Relaxed structures from a DFT study of CH4 adsorbed on Si(111), with one Cl on each top Si atom

They can include metastable forms and reference structures, such as a clean host or a free molecule. Learned potentials proposed many of the starting structures, and made any amorphous part.

A slab (CCl9H13Si54), relaxed in r2SCAN+rVV10 with the first 27 atoms held:
77
Lattice="11.531 0 0 -5.7655 9.9862 0 0 0 28" pbc="T T F"
H 1.921 1.11 5
H 5.765 1.11 5
H 9.609 1.11 5
H 0 4.439 5
H 3.843 4.439 5
H 7.687 4.439 5
H -1.922 7.767 5
H 1.921 7.767 5
H 5.765 7.767 5
Si 1.922 1.11 6.495
Si 5.766 1.11 6.495
Si 9.609 1.11 6.495
Si 0 4.438 6.495
Si 3.844 4.438 6.495
Si 7.687 4.438 6.495
Si -1.922 7.767 6.495
Si 1.922 7.767 6.495
Si 5.766 7.767 6.495
Si 0 0 7.28
Si 3.844 0 7.28
Si 7.687 0 7.28
Si -1.922 3.329 7.28
Si 1.922 3.329 7.28
Si 5.766 3.329 7.28
Si -3.844 6.657 7.28
Si 0 6.657 7.28
Si 3.844 6.657 7.28
Si 0 0 9.628
Si 3.844 0 9.628
Si 7.688 0 9.628
Si -1.922 3.328 9.628
Si 1.922 3.329 9.629
Si 5.766 3.329 9.629
Si -3.844 6.657 9.628
Si 0 6.657 9.628
Si 3.844 6.657 9.628
Si 0.001 2.219 10.415
Si 3.845 2.219 10.415
Si 7.688 2.219 10.415
Si -1.921 5.547 10.414
Si 1.923 5.548 10.415
Si 5.766 5.548 10.415
Si -3.843 8.876 10.415
Si 0.001 8.876 10.415
Si 3.844 8.876 10.416
Si 0.001 2.219 12.77
Si 3.844 2.219 12.771
Si 7.688 2.219 12.77
Si -1.921 5.548 12.768
Si 1.922 5.547 12.77
Si 5.766 5.547 12.77
Si -3.843 8.876 12.77
Si 0.001 8.876 12.77
Si 3.844 8.876 12.772
Si 1.923 1.109 13.541
Si 5.767 1.109 13.541
Si 9.61 1.109 13.541
Si 0.001 4.438 13.54
Si 3.845 4.438 13.541
Si 7.689 4.438 13.539
Si -1.921 7.766 13.539
Si 1.922 7.766 13.541
Si 5.767 7.766 13.541
Cl 1.924 1.108 15.603
Cl 5.768 1.108 15.603
Cl 9.611 1.111 15.604
Cl -0.003 4.44 15.601
Cl 3.845 4.437 15.603
Cl 7.693 4.439 15.601
Cl -1.92 7.761 15.601
Cl 1.921 7.765 15.604
Cl 5.77 7.765 15.604
H -1.935 4.525 18.263
H -2.822 6.063 18.259
H -1.046 6.062 18.264
C -1.935 5.551 18.627
H -1.938 5.552 19.715

A slab (CCl9H13Si54), relaxed in r2SCAN+rVV10 with the first 27 atoms held:
77
Lattice="11.531 0 0 -5.7655 9.9862 0 0 0 28" pbc="T T F"
H 1.921 1.11 5
H 5.765 1.11 5
H 9.609 1.11 5
H 0 4.439 5
H 3.843 4.439 5
H 7.687 4.439 5
H -1.922 7.767 5
H 1.921 7.767 5
H 5.765 7.767 5
Si 1.922 1.11 6.495
Si 5.766 1.11 6.495
Si 9.609 1.11 6.495
Si 0 4.438 6.495
Si 3.844 4.438 6.495
Si 7.687 4.438 6.495
Si -1.922 7.767 6.495
Si 1.922 7.767 6.495
Si 5.766 7.767 6.495
Si 0 0 7.28
Si 3.844 0 7.28
Si 7.687 0 7.28
Si -1.922 3.329 7.28
Si 1.922 3.329 7.28
Si 5.766 3.329 7.28
Si -3.844 6.657 7.28
Si 0 6.657 7.28
Si 3.844 6.657 7.28
Si 0 -0.001 9.628
Si 3.844 0 9.628
Si 7.688 0 9.629
Si -1.922 3.328 9.629
Si 1.922 3.329 9.628
Si 5.766 3.329 9.629
Si -3.843 6.657 9.628
Si 0.001 6.657 9.628
Si 3.844 6.657 9.628
Si 0.001 2.218 10.414
Si 3.845 2.219 10.414
Si 7.688 2.219 10.415
Si -1.921 5.547 10.415
Si 1.923 5.548 10.414
Si 5.767 5.548 10.415
Si -3.843 8.876 10.415
Si 0.001 8.876 10.416
Si 3.844 8.876 10.416
Si 0 2.219 12.769
Si 3.844 2.219 12.769
Si 7.688 2.219 12.771
Si -1.921 5.547 12.771
Si 1.923 5.547 12.769
Si 5.767 5.548 12.77
Si -3.843 8.876 12.77
Si 0.001 8.876 12.771
Si 3.844 8.876 12.771
Si 1.923 1.109 13.539
Si 5.766 1.109 13.541
Si 9.611 1.109 13.541
Si 0.002 4.437 13.54
Si 3.845 4.438 13.538
Si 7.689 4.438 13.541
Si -1.921 7.766 13.541
Si 1.923 7.765 13.541
Si 5.767 7.766 13.541
Cl 1.921 1.113 15.601
Cl 5.764 1.109 15.603
Cl 9.613 1.11 15.604
Cl 0.009 4.433 15.602
Cl 3.842 4.436 15.6
Cl 7.69 4.437 15.603
Cl -1.92 7.765 15.603
Cl 1.923 7.762 15.604
Cl 5.768 7.765 15.603
H 2.712 2.885 18.102
H 0.952 2.934 18.326
H 1.889 4.443 18.32
C 1.896 3.394 18.611
H 2.029 3.316 19.688

A slab (CCl9H13Si54), relaxed in r2SCAN+rVV10 with the first 27 atoms held:
77
Lattice="11.531 0 0 -5.7655 9.9862 0 0 0 28" pbc="T T F"
H 1.921 1.11 5
H 5.765 1.11 5
H 9.609 1.11 5
H 0 4.439 5
H 3.843 4.439 5
H 7.687 4.439 5
H -1.922 7.767 5
H 1.921 7.767 5
H 5.765 7.767 5
Si 1.922 1.11 6.495
Si 5.766 1.11 6.495
Si 9.609 1.11 6.495
Si 0 4.438 6.495
Si 3.844 4.438 6.495
Si 7.687 4.438 6.495
Si -1.922 7.767 6.495
Si 1.922 7.767 6.495
Si 5.766 7.767 6.495
Si 0 0 7.28
Si 3.844 0 7.28
Si 7.687 0 7.28
Si -1.922 3.329 7.28
Si 1.922 3.329 7.28
Si 5.766 3.329 7.28
Si -3.844 6.657 7.28
Si 0 6.657 7.28
Si 3.844 6.657 7.28
Si 0.001 0 9.628
Si 3.844 0 9.628
Si 7.688 0 9.628
Si -1.921 3.329 9.628
Si 1.923 3.328 9.628
Si 5.766 3.329 9.628
Si -3.843 6.657 9.629
Si 0 6.657 9.628
Si 3.844 6.657 9.628
Si 0.001 2.219 10.414
Si 3.845 2.218 10.416
Si 7.688 2.219 10.415
Si -1.921 5.547 10.415
Si 1.923 5.547 10.415
Si 5.766 5.547 10.415
Si -3.843 8.876 10.415
Si 0.001 8.876 10.415
Si 3.845 8.876 10.414
Si 0.002 2.219 12.769
Si 3.845 2.218 12.772
Si 7.688 2.219 12.77
Si -1.921 5.547 12.771
Si 1.923 5.546 12.769
Si 5.766 5.547 12.771
Si -3.843 8.876 12.771
Si 0.001 8.876 12.77
Si 3.844 8.876 12.769
Si 1.923 1.109 13.541
Si 5.768 1.108 13.541
Si 9.611 1.109 13.538
Si 0.001 4.437 13.54
Si 3.845 4.438 13.541
Si 7.689 4.438 13.541
Si -1.92 7.766 13.541
Si 1.923 7.765 13.538
Si 5.766 7.767 13.54
Cl 1.923 1.107 15.603
Cl 5.772 1.105 15.604
Cl 9.611 1.108 15.6
Cl 0.003 4.437 15.602
Cl 3.845 4.438 15.603
Cl 7.689 4.436 15.603
Cl -1.918 7.766 15.603
Cl 1.927 7.768 15.599
Cl 5.766 7.765 15.603
H 3.922 8.947 17.958
H 2.345 9.729 18.174
C 3.088 9.086 18.642
H 2.641 8.12 18.867
H 3.442 9.546 19.562
